Relaxed structures: Pmmn TaNi3(001) on Fm-3m Cu(100)

3 cells of TaNi3(001) on 10 of Cu(100), with [010] along [011]; the film is strained by +0.2% and +0.1% in the plane and +0.1% along its normal. The learned potential PET-MAD placed the film on the substrate, for up to three pairs of terminations. DFT then relaxed up to 6 Å on each side of the interface, with the rest of the substrate held and the rest of the film rigid, and the same atoms of each slab alone.

The interface (70 Cu, 54 Ni and 18 Ta atoms), relaxed in r2SCAN+rVV10:
142
Lattice="5.0479 0 0 0 12.6197 0 0 0 38.4" pbc="T T F"
Cu 0 2.523 7.091
Cu 2.524 2.523 7.091
Cu 0 5.047 7.091
Cu 2.524 5.047 7.091
Cu 0 7.571 7.091
Cu 2.524 7.571 7.091
Cu 0 10.095 7.091
Cu 2.524 10.095 7.091
Cu 0 12.618 7.091
Cu 2.524 12.618 7.091
Cu 1.261 1.261 8.809
Cu 3.785 1.261 8.809
Cu 1.261 3.784 8.809
Cu 3.785 3.784 8.809
Cu 1.261 6.308 8.809
Cu 3.785 6.308 8.809
Cu 1.261 8.832 8.809
Cu 3.785 8.832 8.809
Cu 1.261 11.356 8.809
Cu 3.785 11.356 8.809
Cu 0.001 0.001 10.586
Cu 2.525 0.001 10.586
Cu 0.001 2.525 10.586
Cu 2.525 2.525 10.586
Cu 0.001 5.049 10.586
Cu 2.525 5.049 10.586
Cu 0.001 7.573 10.586
Cu 2.525 7.573 10.586
Cu 0.001 10.097 10.586
Cu 2.525 10.097 10.586
Cu 1.262 1.262 12.34
Cu 3.786 1.262 12.34
Cu 1.262 3.786 12.34
Cu 3.786 3.786 12.34
Cu 1.262 6.31 12.34
Cu 3.786 6.31 12.34
Cu 1.262 8.834 12.34
Cu 3.786 8.834 12.34
Cu 1.262 11.358 12.34
Cu 3.786 11.358 12.34
Cu 0 0.019 14.12
Cu 2.524 0.019 14.122
Cu 0 2.524 14.124
Cu 2.524 2.524 14.131
Cu 0 5.029 14.12
Cu 2.524 5.029 14.123
Cu 0.001 7.576 14.083
Cu 2.525 7.579 14.092
Cu 0.001 10.092 14.084
Cu 2.525 10.089 14.092
Cu 1.256 6.341 15.83
Cu 3.794 6.341 15.83
Cu 1.256 11.329 15.829
Cu 3.794 11.329 15.83
Cu 1.255 1.291 15.927
Cu 3.792 1.292 15.928
Cu 1.255 3.757 15.927
Cu 3.792 3.756 15.928
Cu 1.249 8.834 15.864
Cu 3.8 8.834 15.864
Cu 2.526 5.153 17.549
Cu 0.003 5.128 17.569
Cu 2.525 7.584 17.62
Cu 2.526 10.085 17.618
Cu 0.002 12.542 17.57
Cu 2.526 12.514 17.551
Cu 0.001 7.566 17.685
Cu 0.002 10.106 17.683
Cu 2.517 2.523 17.774
Cu 5.041 2.527 17.902
Ni 1.279 8.839 19.4
Ni 3.775 8.839 19.4
Ni 1.268 0.567 19.466
Ni 3.787 0.566 19.466
Ni 1.268 4.496 19.468
Ni 3.788 4.497 19.468
Ni 0.004 6.693 20.033
Ni 0.004 10.989 20.029
Ta 2.528 6.672 20.195
Ta 2.527 11.008 20.192
Ni 0.006 2.531 20.309
Ta 2.53 2.531 20.391
Ta 0.004 8.841 21.552
Ta 0.004 0.401 21.65
Ta 0.004 4.661 21.652
Ni 2.528 8.841 21.672
Ni 2.528 0.411 21.789
Ni 2.528 4.65 21.791
Ni 1.276 6.758 22.429
Ni 3.78 6.758 22.429
Ni 1.276 10.924 22.428
Ni 3.78 10.925 22.428
Ni 1.265 2.531 22.523
Ni 3.793 2.531 22.523
Ni 1.268 0.412 23.905
Ni 3.789 0.412 23.905
Ni 1.268 4.65 23.906
Ni 3.788 4.65 23.906
Ni 1.263 8.841 23.861
Ni 3.793 8.841 23.861
Ni 0.004 2.53 24.608
Ni 0.004 6.737 24.608
Ni 0.004 10.944 24.608
Ta 2.529 2.531 24.745
Ta 2.529 6.738 24.745
Ta 2.529 10.945 24.745
Ta 0.004 0.427 26.1
Ta 0.004 4.634 26.1
Ta 0.004 8.84 26.1
Ni 2.527 0.429 26.235
Ni 2.527 4.636 26.235
Ni 2.527 8.842 26.235
Ni 1.271 2.532 26.945
Ni 3.784 2.531 26.945
Ni 1.271 6.739 26.945
Ni 3.784 6.737 26.945
Ni 1.271 10.945 26.945
Ni 3.784 10.944 26.945
Ni 1.256 0.428 28.378
Ni 3.802 0.428 28.377
Ni 1.256 4.634 28.378
Ni 3.802 4.635 28.377
Ni 1.256 8.841 28.378
Ni 3.802 8.841 28.377
Ni 0.005 2.53 29.057
Ni 0.005 6.737 29.057
Ni 0.005 10.943 29.057
Ta 2.529 2.532 29.237
Ta 2.529 6.739 29.237
Ta 2.529 10.945 29.237
Ta 0.007 0.425 30.565
Ta 0.007 4.632 30.565
Ta 0.007 8.838 30.565
Ni 2.53 0.427 30.717
Ni 2.53 4.634 30.717
Ni 2.53 8.84 30.717
Ni 1.286 2.528 31.364
Ni 3.774 2.529 31.365
Ni 1.286 6.734 31.364
Ni 3.774 6.736 31.365
Ni 1.286 10.941 31.364
Ni 3.774 10.942 31.365

The strained slab of Pmmn TaNi3(001) alone (54 Ni and 18 Ta atoms), relaxed in r2SCAN+rVV10:
72
Lattice="5.0479 0 0 0 12.6197 0 0 0 25.6" pbc="T T F"
Ni 1.259 0.429 6.834
Ni 3.802 0.429 6.834
Ni 1.259 4.636 6.834
Ni 3.802 4.636 6.834
Ni 1.259 8.842 6.834
Ni 3.802 8.842 6.834
Ni 0.006 2.533 7.443
Ni 0.006 6.739 7.443
Ni 0.006 10.946 7.443
Ta 2.531 2.532 7.672
Ta 2.53 6.739 7.672
Ta 2.53 10.945 7.672
Ta 0.006 0.429 8.948
Ta 0.006 4.636 8.948
Ta 0.006 8.842 8.948
Ni 2.53 0.429 9.156
Ni 2.53 4.636 9.156
Ni 2.53 8.843 9.156
Ni 1.273 2.533 9.843
Ni 3.788 2.533 9.842
Ni 1.273 6.739 9.843
Ni 3.788 6.739 9.842
Ni 1.273 10.946 9.843
Ni 3.788 10.946 9.842
Ni 1.26 0.429 11.264
Ni 3.8 0.43 11.264
Ni 1.26 4.636 11.264
Ni 3.8 4.636 11.264
Ni 1.26 8.843 11.264
Ni 3.8 8.843 11.264
Ni 0.006 2.532 11.986
Ni 0.006 6.739 11.986
Ni 0.006 10.945 11.986
Ta 2.53 2.533 12.123
Ta 2.53 6.74 12.123
Ta 2.53 10.946 12.123
Ta 0.006 0.429 13.478
Ta 0.006 4.636 13.478
Ta 0.006 8.842 13.478
Ni 2.529 0.431 13.613
Ni 2.529 4.637 13.613
Ni 2.529 8.844 13.613
Ni 1.273 2.534 14.323
Ni 3.786 2.533 14.323
Ni 1.273 6.74 14.323
Ni 3.786 6.739 14.323
Ni 1.273 10.947 14.323
Ni 3.786 10.946 14.323
Ni 1.258 0.429 15.756
Ni 3.804 0.43 15.755
Ni 1.258 4.636 15.756
Ni 3.804 4.637 15.755
Ni 1.258 8.842 15.756
Ni 3.804 8.843 15.755
Ni 0.007 2.532 16.435
Ni 0.007 6.738 16.435
Ni 0.007 10.945 16.435
Ta 2.531 2.534 16.614
Ta 2.531 6.74 16.614
Ta 2.531 10.947 16.614
Ta 0.008 0.427 17.943
Ta 0.008 4.634 17.943
Ta 0.008 8.84 17.943
Ni 2.532 0.429 18.095
Ni 2.532 4.636 18.095
Ni 2.532 8.842 18.095
Ni 1.287 2.53 18.742
Ni 3.776 2.531 18.743
Ni 1.287 6.736 18.742
Ni 3.776 6.738 18.743
Ni 1.287 10.943 18.742
Ni 3.776 10.944 18.743
